Relaxed structures from a DFT study of Al at the Σ7 (321)[-111] symmetric tilt grain boundary in fcc Cu

They can include metastable forms and reference structures, such as a clean host or a free molecule. Learned potentials proposed many of the starting structures, and made any amorphous part.

A periodic cell (AlCu199), relaxed in r2SCAN with the first 32 atoms held:
200
Lattice="8.2576 -3.8621 0 8.2576 7.7243 0 0 0 24.3917" pbc="T T T"
Cu 5.228 -0.902 0.662
Cu 3.164 2.96 0.662
Cu 9.357 2.96 0.662
Cu 7.293 6.822 0.662
Cu 3.298 0.558 1.048
Cu 9.491 0.558 1.048
Cu 7.427 4.42 1.048
Cu 13.62 4.42 1.048
Cu 9.492 -2.159 1.667
Cu 7.427 1.703 1.667
Cu 13.621 1.704 1.667
Cu 11.556 5.566 1.667
Cu 7.43 -0.774 1.836
Cu 5.365 3.088 1.836
Cu 11.559 3.088 1.836
Cu 9.494 6.95 1.836
Cu 4.968 -0.919 22.712
Cu 11.162 -0.919 22.712
Cu 9.097 2.943 22.712
Cu 15.29 2.943 22.712
Cu 6.919 -2.384 23.582
Cu 4.854 1.478 23.582
Cu 11.048 1.478 23.582
Cu 8.983 5.34 23.582
Cu 0.879 0.191 23.867
Cu 7.073 0.191 23.867
Cu 5.008 4.053 23.867
Cu 11.202 4.053 23.867
Cu 2.865 -1.233 23.986
Cu 9.059 -1.233 23.986
Cu 6.994 2.629 23.986
Cu 13.188 2.629 23.986
Cu 7.429 -3.179 2.497
Cu 5.365 0.682 2.497
Cu 11.558 0.683 2.497
Cu 9.493 4.545 2.497
Cu 5.383 -1.78 3.006
Cu 3.319 2.081 3.007
Cu 9.512 2.081 3.006
Cu 7.448 5.944 3.006
Cu 3.283 -0.413 3.415
Cu 9.477 -0.414 3.414
Cu 7.412 3.448 3.414
Cu 13.606 3.449 3.414
Cu 1.232 0.918 3.948
Cu 7.426 0.917 3.945
Cu 5.361 4.779 3.947
Cu 11.554 4.78 3.946
Cu 7.434 -1.533 4.378
Cu 5.37 2.328 4.377
Cu 11.564 2.329 4.377
Cu 9.499 6.192 4.378
Cu 5.352 -0.143 4.888
Cu 11.546 -0.145 4.887
Cu 9.481 3.718 4.885
Cu 15.674 3.718 4.887
Cu 3.294 1.229 5.37
Cu 9.488 1.229 5.366
Cu 7.423 5.09 5.367
Cu 13.616 5.092 5.366
Cu 3.29 -1.256 5.813
Cu 9.482 -1.256 5.812
Cu 7.418 2.604 5.811
Cu 13.612 2.605 5.812
Cu 1.228 0.108 6.314
Cu 7.421 0.11 6.311
Cu 5.356 3.969 6.312
Cu 11.55 3.973 6.311
Cu 7.413 -2.36 6.798
Cu 5.348 1.504 6.802
Cu 11.543 1.504 6.798
Cu 9.477 5.366 6.797
Cu 5.353 -0.963 7.263
Cu 3.288 2.9 7.264
Cu 9.482 2.9 7.258
Cu 7.416 6.759 7.262
Cu 9.485 0.394 7.75
Cu 7.417 4.253 7.749
Cu 13.611 4.254 7.75
Cu 3.289 0.389 7.756
Cu 9.476 -2.099 8.182
Cu 7.41 1.766 8.183
Cu 13.601 1.763 8.182
Cu 11.535 5.628 8.185
Cu 7.42 -0.724 8.706
Cu 5.355 3.138 8.714
Cu 11.545 3.138 8.706
Cu 9.48 6.996 8.713
Cu 7.387 -3.165 9.244
Cu 9.448 4.563 9.242
Cu 5.321 0.705 9.25
Cu 11.52 0.706 9.251
Cu 5.351 -1.767 9.596
Cu 3.297 2.098 9.596
Cu 9.491 2.1 9.594
Cu 7.423 5.956 9.598
Cu 3.269 -0.502 10.137
Cu 9.471 -0.501 10.123
Cu 7.405 3.366 10.127
Cu 13.591 3.356 10.122
Cu 1.203 0.917 10.517
Cu 7.398 0.931 10.514
Cu 5.337 4.784 10.518
Cu 11.509 4.776 10.513
Cu 5.457 2.389 11.406
Cu 11.651 2.391 11.411
Cu 9.577 6.243 11.406
Al 7.503 -1.468 11.483
Cu 5.281 -0.186 11.684
Cu 11.503 -0.18 11.674
Cu 9.423 3.669 11.675
Cu 15.611 3.663 11.683
Cu 3.306 1.245 11.785
Cu 9.506 1.231 11.784
Cu 7.436 5.09 11.788
Cu 13.595 5.081 11.783
Cu 0.975 0.905 12.869
Cu 7.164 0.894 12.866
Cu 5.107 4.754 12.864
Cu 11.283 4.75 12.863
Cu 2.915 -0.563 13.233
Cu 7.046 3.296 13.246
Cu 9.134 -0.541 13.281
Cu 13.227 3.293 13.256
Cu 4.973 -1.708 13.869
Cu 2.925 2.156 13.872
Cu 9.11 2.155 13.87
Cu 7.04 6.018 13.868
Cu 7.033 -3.095 14.047
Cu 4.971 0.77 14.05
Cu 11.177 0.777 14.046
Cu 9.096 4.631 14.043
Cu 7.042 -0.687 14.708
Cu 4.981 3.179 14.706
Cu 11.166 3.179 14.71
Cu 9.103 7.037 14.699
Cu 9.086 -2.085 15.218
Cu 7.02 1.778 15.211
Cu 13.213 1.778 15.215
Cu 11.144 5.642 15.206
Cu 2.921 0.409 15.613
Cu 9.117 0.418 15.63
Cu 7.052 4.275 15.618
Cu 13.244 4.276 15.62
Cu 4.973 -0.919 16.149
Cu 11.166 -0.916 16.15
Cu 15.295 2.944 16.149
Cu 9.1 2.946 16.152
Cu 7.026 -2.332 16.585
Cu 4.96 1.531 16.581
Cu 11.156 1.534 16.586
Cu 9.091 5.394 16.581
Cu 0.848 0.141 17.092
Cu 7.04 0.142 17.094
Cu 4.977 4.005 17.094
Cu 11.17 4.008 17.093
Cu 2.905 -1.229 17.569
Cu 9.098 -1.228 17.574
Cu 7.033 2.633 17.57
Cu 13.228 2.635 17.572
Cu 2.907 1.256 18.011
Cu 9.1 1.258 18.018
Cu 7.037 5.119 18.013
Cu 13.229 5.119 18.017
Cu 4.966 -0.109 18.516
Cu 11.16 -0.108 18.517
Cu 9.096 3.754 18.517
Cu 15.289 3.752 18.518
Cu 7.038 -1.503 19.004
Cu 4.972 2.358 19.002
Cu 11.167 2.36 19.004
Cu 9.103 6.22 19.002
Cu 9.097 -2.899 19.465
Cu 7.032 0.964 19.465
Cu 13.226 0.965 19.464
Cu 11.161 4.826 19.466
Cu 2.9 -0.39 19.954
Cu 9.093 -0.389 19.956
Cu 7.029 3.472 19.953
Cu 13.222 3.473 19.956
Cu 4.972 -1.765 20.386
Cu 2.907 2.097 20.383
Cu 9.101 2.098 20.386
Cu 7.037 5.959 20.385
Cu 7.025 -3.136 20.914
Cu 4.96 0.727 20.913
Cu 11.154 0.727 20.913
Cu 9.089 4.589 20.914
Cu 7.05 -0.7 21.449
Cu 4.986 3.162 21.447
Cu 11.179 3.162 21.449
Cu 9.115 7.023 21.45
Cu 9.08 -2.094 21.795
Cu 7.015 1.769 21.796
Cu 13.209 1.769 21.796
Cu 11.144 5.631 21.796
Cu 2.902 0.501 22.33
Cu 9.095 0.501 22.331
Cu 7.03 4.362 22.33
Cu 13.224 4.363 22.331

A periodic cell (AlCu199), relaxed in r2SCAN with the first 32 atoms held:
200
Lattice="8.2576 -3.8621 0 8.2576 7.7243 0 0 0 24.3917" pbc="T T T"
Cu 5.228 -0.902 0.662
Cu 3.164 2.96 0.662
Cu 9.357 2.96 0.662
Cu 7.293 6.822 0.662
Cu 3.298 0.558 1.048
Cu 9.491 0.558 1.048
Cu 7.427 4.42 1.048
Cu 13.62 4.42 1.048
Cu 9.492 -2.159 1.667
Cu 7.427 1.703 1.667
Cu 13.621 1.704 1.667
Cu 11.556 5.566 1.667
Cu 7.43 -0.774 1.836
Cu 5.365 3.088 1.836
Cu 11.559 3.088 1.836
Cu 9.494 6.95 1.836
Cu 4.968 -0.919 22.712
Cu 11.162 -0.919 22.712
Cu 9.097 2.943 22.712
Cu 15.29 2.943 22.712
Cu 6.919 -2.384 23.582
Cu 4.854 1.478 23.582
Cu 11.048 1.478 23.582
Cu 8.983 5.34 23.582
Cu 0.879 0.191 23.867
Cu 7.073 0.191 23.867
Cu 5.008 4.053 23.867
Cu 11.202 4.053 23.867
Cu 2.865 -1.233 23.986
Cu 9.059 -1.233 23.986
Cu 6.994 2.629 23.986
Cu 13.188 2.629 23.986
Cu 7.429 -3.179 2.497
Cu 5.365 0.683 2.497
Cu 11.559 0.682 2.497
Cu 9.494 4.545 2.497
Cu 5.383 -1.78 3.006
Cu 3.319 2.082 3.006
Cu 9.512 2.082 3.005
Cu 7.448 5.943 3.007
Cu 3.283 -0.413 3.414
Cu 9.477 -0.413 3.414
Cu 7.413 3.448 3.415
Cu 13.606 3.448 3.414
Cu 1.232 0.917 3.947
Cu 7.425 0.918 3.947
Cu 5.362 4.779 3.947
Cu 11.555 4.779 3.946
Cu 7.434 -1.532 4.377
Cu 5.37 2.33 4.379
Cu 11.564 2.33 4.376
Cu 9.499 6.191 4.378
Cu 5.351 -0.143 4.887
Cu 11.546 -0.143 4.887
Cu 9.482 3.718 4.886
Cu 15.675 3.717 4.886
Cu 3.294 1.23 5.368
Cu 9.487 1.23 5.365
Cu 7.424 5.09 5.37
Cu 13.617 5.091 5.366
Cu 3.289 -1.257 5.81
Cu 9.483 -1.257 5.81
Cu 7.419 2.606 5.814
Cu 13.613 2.605 5.812
Cu 1.227 0.108 6.312
Cu 7.419 0.11 6.312
Cu 5.357 3.972 6.314
Cu 11.551 3.972 6.31
Cu 7.414 -2.359 6.796
Cu 5.348 1.504 6.8
Cu 11.542 1.506 6.796
Cu 9.478 5.366 6.8
Cu 5.35 -0.965 7.259
Cu 3.288 2.9 7.263
Cu 9.483 2.901 7.26
Cu 7.418 6.761 7.263
Cu 3.288 0.392 7.748
Cu 9.48 0.393 7.744
Cu 13.614 4.253 7.749
Cu 7.42 4.252 7.758
Cu 9.472 -2.096 8.182
Cu 7.409 1.765 8.187
Cu 13.603 1.764 8.186
Cu 11.538 5.625 8.179
Cu 7.413 -0.727 8.704
Cu 5.358 3.135 8.711
Cu 11.55 3.142 8.709
Cu 9.484 7.002 8.71
Cu 7.391 -3.159 9.249
Cu 5.321 0.697 9.243
Cu 11.515 0.712 9.24
Cu 9.456 4.569 9.25
Cu 5.361 -1.772 9.593
Cu 3.295 2.093 9.598
Cu 9.488 2.105 9.59
Cu 7.429 5.96 9.596
Cu 3.279 -0.508 10.117
Cu 9.458 -0.49 10.117
Cu 7.41 3.358 10.143
Cu 13.602 3.359 10.127
Cu 1.206 0.922 10.516
Cu 7.389 0.911 10.512
Cu 5.343 4.778 10.52
Cu 11.53 4.782 10.516
Cu 7.521 -1.482 11.404
Cu 5.465 2.365 11.405
Cu 11.656 2.398 11.421
Cu 9.595 6.26 11.408
Cu 5.31 -0.204 11.672
Al 11.481 -0.207 11.699
Cu 9.437 3.688 11.674
Cu 15.624 3.675 11.674
Cu 3.318 1.196 11.79
Cu 9.478 1.253 11.781
Cu 7.449 5.105 11.788
Cu 13.631 5.089 11.783
Cu 0.97 0.887 12.865
Cu 7.162 0.889 12.863
Cu 5.117 4.775 12.871
Cu 11.298 4.754 12.863
Cu 9.11 -0.559 13.245
Cu 7.052 3.298 13.231
Cu 2.907 -0.573 13.267
Cu 13.245 3.314 13.264
Cu 4.978 -1.713 13.867
Cu 2.912 2.142 13.876
Cu 9.105 2.162 13.873
Cu 7.052 6.027 13.871
Cu 7.04 -3.087 14.044
Cu 4.971 0.759 14.044
Cu 9.104 4.638 14.04
Cu 11.164 0.774 14.062
Cu 7.039 -0.686 14.704
Cu 4.976 3.176 14.698
Cu 11.169 3.179 14.707
Cu 9.104 7.042 14.715
Cu 9.081 -2.081 15.213
Cu 7.015 1.779 15.204
Cu 13.215 1.782 15.215
Cu 11.147 5.636 15.217
Cu 2.922 0.409 15.627
Cu 9.112 0.414 15.62
Cu 7.052 4.274 15.609
Cu 13.245 4.277 15.625
Cu 4.972 -0.921 16.15
Cu 11.163 -0.919 16.153
Cu 9.1 2.944 16.151
Cu 15.293 2.945 16.153
Cu 7.027 -2.329 16.585
Cu 4.961 1.531 16.579
Cu 11.154 1.533 16.586
Cu 9.09 5.393 16.584
Cu 0.847 0.144 17.096
Cu 7.04 0.144 17.09
Cu 4.976 4.004 17.09
Cu 11.17 4.004 17.096
Cu 2.904 -1.229 17.574
Cu 9.097 -1.228 17.573
Cu 7.032 2.634 17.567
Cu 13.226 2.634 17.575
Cu 2.907 1.257 18.017
Cu 9.099 1.256 18.016
Cu 7.035 5.118 18.011
Cu 13.23 5.119 18.017
Cu 4.967 -0.109 18.515
Cu 11.16 -0.108 18.519
Cu 9.095 3.753 18.517
Cu 15.288 3.754 18.518
Cu 7.037 -1.502 19.004
Cu 4.973 2.358 19
Cu 11.165 2.359 19.006
Cu 9.101 6.221 19.003
Cu 9.096 -2.898 19.467
Cu 7.032 0.964 19.464
Cu 13.225 0.964 19.464
Cu 11.161 4.826 19.466
Cu 2.899 -0.39 19.955
Cu 9.093 -0.39 19.956
Cu 7.029 3.472 19.952
Cu 13.222 3.473 19.957
Cu 4.971 -1.764 20.386
Cu 2.908 2.097 20.385
Cu 9.1 2.097 20.385
Cu 7.035 5.959 20.384
Cu 7.024 -3.135 20.914
Cu 4.96 0.727 20.913
Cu 11.153 0.727 20.915
Cu 9.088 4.589 20.913
Cu 7.05 -0.7 21.45
Cu 4.986 3.161 21.448
Cu 11.179 3.162 21.45
Cu 9.114 7.024 21.449
Cu 9.08 -2.094 21.796
Cu 7.015 1.769 21.795
Cu 13.208 1.768 21.796
Cu 11.143 5.631 21.796
Cu 2.902 0.501 22.33
Cu 9.095 0.501 22.331
Cu 7.03 4.362 22.329
Cu 13.224 4.363 22.331

A periodic cell (AlCu199), relaxed in r2SCAN with the first 32 atoms held:
200
Lattice="8.2576 -3.8621 0 8.2576 7.7243 0 0 0 24.3917" pbc="T T T"
Cu 5.228 -0.902 0.662
Cu 3.164 2.96 0.662
Cu 9.357 2.96 0.662
Cu 7.293 6.822 0.662
Cu 3.298 0.558 1.048
Cu 9.491 0.558 1.048
Cu 7.427 4.42 1.048
Cu 13.62 4.42 1.048
Cu 9.492 -2.159 1.667
Cu 7.427 1.703 1.667
Cu 13.621 1.704 1.667
Cu 11.556 5.566 1.667
Cu 7.43 -0.774 1.836
Cu 5.365 3.088 1.836
Cu 11.559 3.088 1.836
Cu 9.494 6.95 1.836
Cu 4.968 -0.919 22.712
Cu 11.162 -0.919 22.712
Cu 9.097 2.943 22.712
Cu 15.29 2.943 22.712
Cu 6.919 -2.384 23.582
Cu 4.854 1.478 23.582
Cu 11.048 1.478 23.582
Cu 8.983 5.34 23.582
Cu 0.879 0.191 23.867
Cu 7.073 0.191 23.867
Cu 5.008 4.053 23.867
Cu 11.202 4.053 23.867
Cu 2.865 -1.233 23.986
Cu 9.059 -1.233 23.986
Cu 6.994 2.629 23.986
Cu 13.188 2.629 23.986
Cu 7.431 -3.18 2.498
Cu 5.367 0.681 2.499
Cu 11.56 0.681 2.497
Cu 9.496 4.543 2.498
Cu 5.387 -1.782 3.006
Cu 3.322 2.08 3.006
Cu 9.515 2.08 3.006
Cu 7.451 5.941 3.007
Cu 3.288 -0.416 3.415
Cu 9.482 -0.416 3.414
Cu 7.417 3.445 3.415
Cu 13.611 3.446 3.413
Cu 1.238 0.914 3.946
Cu 7.431 0.914 3.947
Cu 5.367 4.776 3.946
Cu 11.56 4.776 3.946
Cu 7.441 -1.535 4.377
Cu 5.377 2.326 4.378
Cu 11.57 2.326 4.377
Cu 9.505 6.187 4.378
Cu 5.36 -0.148 4.888
Cu 11.554 -0.147 4.886
Cu 9.489 3.714 4.888
Cu 15.682 3.715 4.886
Cu 3.303 1.225 5.367
Cu 9.496 1.225 5.367
Cu 7.431 5.086 5.367
Cu 13.625 5.087 5.366
Cu 3.299 -1.263 5.811
Cu 9.493 -1.261 5.81
Cu 7.428 2.6 5.813
Cu 13.621 2.601 5.808
Cu 1.239 0.103 6.312
Cu 7.432 0.104 6.314
Cu 5.367 3.966 6.312
Cu 11.56 3.966 6.312
Cu 7.425 -2.364 6.797
Cu 5.361 1.497 6.8
Cu 11.553 1.498 6.796
Cu 9.489 5.359 6.801
Cu 5.366 -0.97 7.263
Cu 3.3 2.892 7.259
Cu 9.494 2.891 7.264
Cu 7.43 6.755 7.259
Cu 3.303 0.383 7.748
Cu 13.624 4.247 7.749
Cu 9.496 0.385 7.751
Cu 7.431 4.246 7.753
Cu 9.488 -2.102 8.181
Cu 7.425 1.758 8.188
Cu 13.617 1.761 8.177
Cu 11.552 5.62 8.182
Cu 7.434 -0.732 8.711
Cu 5.369 3.127 8.709
Cu 11.561 3.13 8.71
Cu 9.498 6.993 8.711
Cu 7.407 -3.168 9.241
Cu 5.344 0.692 9.247
Cu 11.538 0.693 9.237
Cu 9.47 4.556 9.247
Cu 5.377 -1.776 9.597
Cu 3.312 2.083 9.588
Cu 9.508 2.085 9.602
Cu 7.442 5.952 9.591
Cu 3.295 -0.508 10.124
Cu 9.488 -0.503 10.128
Cu 7.426 3.354 10.132
Cu 13.615 3.358 10.124
Cu 1.224 0.919 10.511
Cu 7.42 0.91 10.52
Cu 5.365 4.778 10.501
Cu 11.546 4.774 10.515
Cu 7.522 -1.491 11.367
Cu 5.469 2.37 11.372
Cu 11.661 2.372 11.367
Cu 9.599 6.246 11.382
Cu 11.524 -0.203 11.642
Cu 5.311 -0.201 11.672
Cu 9.446 3.667 11.67
Cu 15.629 3.665 11.663
Cu 3.324 1.222 11.783
Cu 9.516 1.226 11.801
Cu 7.466 5.094 11.784
Cu 13.642 5.087 11.791
Cu 5.119 4.763 12.839
Cu 0.959 0.883 12.852
Cu 7.147 0.903 12.862
Cu 11.284 4.77 12.857
Cu 2.893 -0.558 13.248
Cu 9.06 -0.584 13.232
Cu 7.028 3.303 13.233
Cu 13.208 3.302 13.248
Cu 4.955 -1.704 13.864
Cu 2.885 2.148 13.859
Cu 9.077 2.181 13.871
Cu 7.031 6.035 13.855
Cu 7.018 -3.08 14.025
Cu 4.95 0.77 14.035
Al 11.153 0.799 13.983
Cu 9.086 4.655 14.025
Cu 7.01 -0.679 14.703
Cu 4.959 3.175 14.688
Cu 11.14 3.207 14.716
Cu 9.086 7.05 14.706
Cu 9.057 -2.082 15.207
Cu 6.993 1.784 15.206
Cu 13.201 1.786 15.205
Cu 11.13 5.655 15.212
Cu 2.907 0.419 15.62
Cu 9.09 0.417 15.611
Cu 7.038 4.28 15.601
Cu 13.231 4.283 15.618
Cu 11.148 -0.915 16.144
Cu 15.282 2.951 16.144
Cu 4.955 -0.915 16.15
Cu 9.078 2.955 16.157
Cu 7.011 -2.326 16.582
Cu 4.944 1.535 16.579
Cu 11.136 1.542 16.583
Cu 9.078 5.4 16.579
Cu 0.836 0.149 17.093
Cu 7.026 0.148 17.091
Cu 4.966 4.009 17.087
Cu 11.159 4.018 17.1
Cu 2.893 -1.22 17.573
Cu 9.085 -1.222 17.569
Cu 7.018 2.638 17.567
Cu 13.214 2.64 17.567
Cu 2.896 1.262 18.015
Cu 9.087 1.26 18.015
Cu 7.025 5.124 18.006
Cu 13.22 5.126 18.017
Cu 4.956 -0.103 18.517
Cu 11.149 -0.104 18.512
Cu 9.085 3.758 18.518
Cu 15.279 3.757 18.514
Cu 7.03 -1.498 19.002
Cu 4.963 2.363 19
Cu 11.156 2.364 19.003
Cu 9.093 6.225 19.001
Cu 9.088 -2.894 19.464
Cu 7.023 0.968 19.464
Cu 13.216 0.969 19.461
Cu 11.152 4.832 19.468
Cu 2.893 -0.386 19.955
Cu 9.086 -0.387 19.956
Cu 7.021 3.477 19.95
Cu 13.215 3.476 19.953
Cu 4.966 -1.761 20.385
Cu 2.901 2.101 20.384
Cu 9.093 2.1 20.385
Cu 7.029 5.962 20.381
Cu 7.019 -3.134 20.913
Cu 4.955 0.729 20.914
Cu 11.148 0.729 20.913
Cu 9.083 4.591 20.914
Cu 7.047 -0.698 21.448
Cu 4.982 3.164 21.446
Cu 11.175 3.164 21.448
Cu 9.11 7.027 21.446
Cu 9.075 -2.092 21.796
Cu 7.011 1.771 21.795
Cu 13.205 1.77 21.795
Cu 11.14 5.633 21.796
Cu 2.899 0.502 22.331
Cu 9.092 0.502 22.332
Cu 7.028 4.363 22.329
Cu 13.221 4.363 22.33

A periodic cell (AlCu199), relaxed in r2SCAN with the first 32 atoms held:
200
Lattice="8.2576 -3.8621 0 8.2576 7.7243 0 0 0 24.3917" pbc="T T T"
Cu 5.228 -0.902 0.662
Cu 3.164 2.96 0.662
Cu 9.357 2.96 0.662
Cu 7.293 6.822 0.662
Cu 3.298 0.558 1.048
Cu 9.491 0.558 1.048
Cu 7.427 4.42 1.048
Cu 13.62 4.42 1.048
Cu 9.492 -2.159 1.667
Cu 7.427 1.703 1.667
Cu 13.621 1.704 1.667
Cu 11.556 5.566 1.667
Cu 7.43 -0.774 1.836
Cu 5.365 3.088 1.836
Cu 11.559 3.088 1.836
Cu 9.494 6.95 1.836
Cu 4.968 -0.919 22.712
Cu 11.162 -0.919 22.712
Cu 9.097 2.943 22.712
Cu 15.29 2.943 22.712
Cu 6.919 -2.384 23.582
Cu 4.854 1.478 23.582
Cu 11.048 1.478 23.582
Cu 8.983 5.34 23.582
Cu 0.879 0.191 23.867
Cu 7.073 0.191 23.867
Cu 5.008 4.053 23.867
Cu 11.202 4.053 23.867
Cu 2.865 -1.233 23.986
Cu 9.059 -1.233 23.986
Cu 6.994 2.629 23.986
Cu 13.188 2.629 23.986
Cu 7.43 -3.179 2.498
Cu 5.365 0.684 2.498
Cu 11.558 0.684 2.497
Cu 9.494 4.546 2.496
Cu 5.383 -1.779 3.006
Cu 3.319 2.083 3.007
Cu 9.512 2.083 3.005
Cu 7.448 5.945 3.006
Cu 3.284 -0.411 3.414
Cu 9.477 -0.412 3.414
Cu 7.412 3.45 3.413
Cu 13.605 3.45 3.414
Cu 1.233 0.921 3.948
Cu 7.426 0.92 3.947
Cu 5.361 4.781 3.948
Cu 11.555 4.783 3.947
Cu 7.435 -1.529 4.377
Cu 5.37 2.332 4.379
Cu 11.563 2.332 4.378
Cu 9.499 6.196 4.378
Cu 5.353 -0.14 4.888
Cu 11.546 -0.14 4.887
Cu 9.481 3.723 4.883
Cu 15.675 3.721 4.887
Cu 3.295 1.234 5.369
Cu 9.487 1.232 5.366
Cu 7.423 5.094 5.367
Cu 13.617 5.096 5.365
Cu 3.29 -1.251 5.812
Cu 9.484 -1.252 5.813
Cu 7.417 2.609 5.811
Cu 13.611 2.609 5.81
Cu 1.228 0.116 6.316
Cu 7.421 0.115 6.313
Cu 5.356 3.975 6.315
Cu 11.549 3.978 6.311
Cu 7.414 -2.352 6.796
Cu 5.348 1.509 6.802
Cu 11.54 1.509 6.8
Cu 9.477 5.372 6.798
Cu 5.353 -0.956 7.262
Cu 3.288 2.907 7.264
Cu 9.48 2.906 7.251
Cu 7.416 6.765 7.26
Cu 13.611 4.262 7.745
Cu 3.29 0.4 7.754
Cu 9.482 0.397 7.753
Cu 7.417 4.257 7.752
Cu 9.474 -2.086 8.187
Cu 7.407 1.771 8.185
Cu 13.6 1.772 8.182
Cu 11.538 5.638 8.183
Cu 7.418 -0.717 8.71
Cu 5.353 3.145 8.717
Cu 11.547 3.148 8.707
Cu 9.482 7.008 8.712
Cu 7.389 -3.155 9.236
Cu 9.452 4.575 9.24
Cu 5.327 0.709 9.253
Cu 11.517 0.713 9.253
Cu 5.358 -1.759 9.597
Cu 3.298 2.104 9.597
Cu 9.488 2.112 9.577
Cu 7.425 5.963 9.591
Cu 3.274 -0.487 10.13
Cu 9.469 -0.488 10.141
Cu 7.408 3.368 10.134
Cu 13.601 3.377 10.115
Cu 1.202 0.932 10.514
Cu 7.403 0.93 10.521
Cu 5.341 4.796 10.514
Cu 11.521 4.796 10.511
Cu 7.482 -1.494 11.337
Cu 5.452 2.392 11.393
Cu 11.668 2.411 11.389
Cu 9.582 6.261 11.395
Cu 5.289 -0.185 11.68
Cu 11.505 -0.175 11.673
Cu 9.431 3.701 11.664
Cu 15.601 3.673 11.663
Cu 3.303 1.242 11.79
Cu 9.525 1.284 11.77
Cu 7.439 5.106 11.784
Cu 13.606 5.095 11.788
Cu 0.964 0.832 12.858
Cu 7.152 0.902 12.863
Cu 11.29 4.75 12.863
Cu 5.108 4.763 12.86
Al 9.114 -0.601 13.146
Cu 2.923 -0.573 13.244
Cu 7.044 3.308 13.238
Cu 13.234 3.299 13.252
Cu 4.974 -1.716 13.876
Cu 2.915 2.134 13.883
Cu 9.102 2.162 13.866
Cu 7.045 6.024 13.867
Cu 7.031 -3.094 14.04
Cu 11.166 0.765 14.034
Cu 9.099 4.631 14.042
Cu 4.97 0.758 14.052
Cu 7.032 -0.683 14.708
Cu 4.976 3.174 14.694
Cu 11.166 3.171 14.704
Cu 9.106 7.024 14.722
Cu 9.077 -2.088 15.199
Cu 7.014 1.783 15.209
Cu 13.212 1.774 15.209
Cu 11.144 5.63 15.211
Cu 2.92 0.397 15.626
Cu 9.113 0.405 15.606
Cu 7.053 4.274 15.614
Cu 13.243 4.268 15.622
Cu 4.968 -0.928 16.157
Cu 11.166 -0.923 16.154
Cu 9.1 2.938 16.15
Cu 15.294 2.94 16.152
Cu 7.024 -2.335 16.585
Cu 4.959 1.526 16.577
Cu 11.153 1.525 16.579
Cu 9.091 5.384 16.59
Cu 0.847 0.14 17.095
Cu 7.04 0.142 17.093
Cu 4.978 4 17.088
Cu 11.17 3.999 17.094
Cu 2.902 -1.236 17.575
Cu 9.095 -1.233 17.568
Cu 7.033 2.631 17.57
Cu 13.225 2.628 17.571
Cu 2.905 1.252 18.015
Cu 9.1 1.252 18.013
Cu 7.035 5.115 18.015
Cu 13.228 5.113 18.019
Cu 4.966 -0.112 18.516
Cu 11.159 -0.112 18.517
Cu 9.095 3.748 18.518
Cu 15.287 3.749 18.518
Cu 7.036 -1.505 19.003
Cu 4.971 2.356 18.999
Cu 11.166 2.355 19.002
Cu 9.101 6.218 19.005
Cu 9.095 -2.9 19.466
Cu 7.032 0.962 19.465
Cu 13.225 0.961 19.464
Cu 11.159 4.822 19.467
Cu 2.9 -0.392 19.955
Cu 9.093 -0.392 19.953
Cu 7.028 3.469 19.954
Cu 13.221 3.468 19.956
Cu 4.97 -1.767 20.386
Cu 2.907 2.095 20.384
Cu 9.1 2.095 20.385
Cu 7.035 5.957 20.385
Cu 7.024 -3.137 20.914
Cu 4.96 0.725 20.912
Cu 11.153 0.725 20.913
Cu 9.088 4.587 20.913
Cu 7.05 -0.702 21.449
Cu 4.986 3.16 21.447
Cu 11.179 3.16 21.449
Cu 9.114 7.022 21.449
Cu 9.08 -2.095 21.796
Cu 7.015 1.767 21.796
Cu 13.208 1.766 21.796
Cu 11.143 5.629 21.796
Cu 2.902 0.5 22.33
Cu 9.095 0.5 22.33
Cu 7.03 4.362 22.33
Cu 13.223 4.363 22.33
